Relaxed crystal structures

MnB2 (Pnma), relaxed in r2SCAN:
{"group": "Pnma", "cell": {"a": 4.822, "b": 4.802, "c": 3.86}, "sites": [["Mn", "4c", 0.9822, 0.25, 0.6187], ["B", "8d", 0.3474, 0.0714, 0.3927]]}
